Relaxed point defects in V5Si4 (Pnma)

Each is one defect in a periodic cell, named by the atoms that it adds and removes. Nearby atoms may have rearranged, and its site needn't be the most stable one. Unless it was free, the lattice is the bulk crystal's, which may come from another functional.

One V vacancy (Si32V39, net moment 11.1 μB), relaxed in r2SCAN:
71
Lattice="-6.1813 0 6.2891 6.1813 0 6.2891 0 12.2107 0" pbc="T T T"
V -0.993 1.547 1.039
V -0.99 4.557 1.041
V -0.023 7.158 1.999
V -0.075 11.108 2.05
V 2.057 4.61 2.142
Si -1.806 9.159 2.187
Si 0.222 3.049 2.507
Si -1.985 0.472 2.912
Si -1.988 5.644 2.903
V -2.113 3.061 3.043
V 2.096 9.167 3.215
Si 1.972 11.731 3.392
Si 1.893 6.673 3.588
Si -0.153 8.898 3.928
Si 1.899 3.047 4.154
V 0.057 4.983 4.25
V -2.187 7.647 4.19
V -2.054 10.644 4.163
V 4.069 10.642 4.223
V 0.058 1.074 4.269
V -3.022 1.109 5.172
V 3.167 1.072 5.176
V -3.012 5.042 5.163
V 3.179 4.981 5.157
V 0.96 10.581 5.245
Si 4.996 3.047 5.271
Si -1.2 3.061 5.273
Si 2.782 9.004 5.6
Si -3.32 9.179 5.664
Si -1.046 6.674 6.005
Si 5.068 6.572 6.052
Si -1.109 11.736 6.06
Si 5.07 11.734 6.076
V -1.01 9.187 6.232
V 5.161 9.157 6.189
V -5.186 3.057 6.379
V 0.99 3.1 6.378
Si 1.176 5.832 6.376
Si 1.118 0.447 6.511
Si -5.069 0.473 6.527
Si -5.072 5.632 6.508
Si -2.86 3.102 6.946
Si 3.319 3.05 6.922
V -0.995 1.561 7.323
V -0.943 4.621 7.282
Si 1.182 9.055 7.26
Si -5.009 9.155 7.301
V -3.173 7.18 7.419
V -3.16 11.142 7.417
V 3.029 11.079 7.415
V 3.089 7.239 7.474
V 2.062 4.597 8.309
V -0.107 7.189 8.33
V -0.041 11.11 8.315
V -4.071 1.558 8.399
V 2.086 1.554 8.391
Si -1.917 9.169 8.427
Si 0.217 3.082 8.78
Si -1.969 0.455 9.209
Si -2.021 5.629 9.176
V -2.101 3.058 9.336
V 2.12 9.159 9.506
Si 1.947 6.563 9.652
Si 2 11.737 9.668
Si -0.214 9.174 10.062
Si 1.893 3.082 10.427
V -2.046 7.638 10.431
V 0.035 5.025 10.537
V 0.079 1.092 10.553
V 0.996 7.66 11.538
V 0.991 10.668 11.543

One Si vacancy (Si31V40, net moment 10.8 μB), relaxed in r2SCAN:
71
Lattice="-6.1813 0 6.2891 6.1813 0 6.2891 0 12.2107 0" pbc="T T T"
V -0.907 1.605 1.104
V -0.907 4.5 1.104
V -0.052 7.194 2.017
V -0.052 11.122 2.017
Si -1.899 9.158 2.126
Si 0.421 3.053 2.814
Si -1.99 0.463 2.883
Si -1.99 5.642 2.883
V -2.058 3.053 3.026
V 2.116 9.158 3.242
Si 1.982 6.533 3.401
Si 1.982 11.783 3.401
Si -0.215 9.158 3.774
V -2.084 7.649 4.176
V 4.095 7.639 4.195
V -2.084 10.667 4.176
V 4.095 10.677 4.195
V 0.002 0.995 4.261
V 0.002 5.111 4.261
V -3.01 1.087 5.15
V 3.179 1.148 5.187
Si -1.14 3.053 5.238
V -3.01 5.018 5.15
V 3.179 4.958 5.187
V 0.998 7.658 5.248
V 0.998 10.658 5.248
Si 4.998 3.053 5.271
Si -3.307 9.158 5.648
Si 2.875 9.158 5.65
Si 5.074 6.531 6.069
Si -1.111 6.584 6.069
Si -1.111 11.733 6.069
Si 5.074 11.785 6.069
V 1.055 3.053 6.206
V -0.983 9.158 6.196
V 5.203 9.158 6.196
V -5.185 3.053 6.4
Si -5.056 0.468 6.517
Si 1.123 0.501 6.471
Si -5.056 5.637 6.517
Si 1.123 5.604 6.471
Si -2.837 3.053 6.89
Si 3.337 3.053 6.921
V -0.971 1.556 7.317
V -0.971 4.55 7.317
Si -4.973 9.158 7.305
Si 1.196 9.158 7.305
V -3.155 7.183 7.428
V 3.028 7.185 7.385
V -3.155 11.134 7.428
V 3.028 11.131 7.385
V -4.05 1.546 8.347
V -4.05 4.559 8.347
V -0.059 7.181 8.318
V -0.059 11.135 8.318
V 2.089 1.553 8.381
V 2.089 4.553 8.381
Si -1.892 9.158 8.424
Si 0.215 3.053 8.778
Si -1.974 0.492 9.21
Si -1.974 5.614 9.21
V -2.182 3.053 9.338
V 2.108 9.158 9.525
Si 1.987 6.572 9.657
Si 1.987 11.744 9.657
Si -0.22 9.158 10.072
Si 1.911 3.053 10.43
V 0.085 1.097 10.546
V 0.085 5.008 10.546
V 0.995 7.65 11.54
V 0.995 10.667 11.54
